Relaxed point defects in SnMgN2 (P41212)

Each is one defect in a periodic cell, named by the atoms that it adds and removes. Nearby atoms may have rearranged, and its site needn't be the most stable one. Unless it was free, the lattice is the bulk crystal's, which may come from another functional.

One interstitial He atom (HeMg4N8Sn4), relaxed in r2SCAN with the lattice free:
17
Lattice="5.9746 -0.0177 -0.0063 -0.0172 5.7593 0.0024 -0.0076 0.0028 6.8336" pbc="T T T"
Sn 1.077 0.989 0.025
N 4.952 1.078 0.014
Mg 4.858 4.712 0.033
N 1.031 4.658 0.059
N 1.949 1.782 1.713
Mg 4.024 1.789 1.736
He 5.797 2.698 1.812
Sn 1.922 3.901 1.751
N 3.965 4.009 1.763
N 0.989 4.636 3.432
Mg 1.095 1.011 3.454
N 4.904 1.059 3.478
Sn 4.87 4.738 3.457
N 4.019 3.936 5.142
N 1.955 1.758 5.174
Sn 4.047 1.846 5.169
Mg 1.871 3.897 5.157
